Relaxed crystal structures

Hf2VO6 (P42/mnm), relaxed in r2SCAN+U:
{"group": "P4_2/mnm", "cell": {"a": 4.714, "c": 9.418}, "sites": [["Hf", "4e", 0, 0, 0.3309], ["V", "2a", 0, 0, 0], ["O", "4f", 0.2873, 0.2873, 0], ["O", "8j", 0.3084, 0.3084, 0.3406]]}
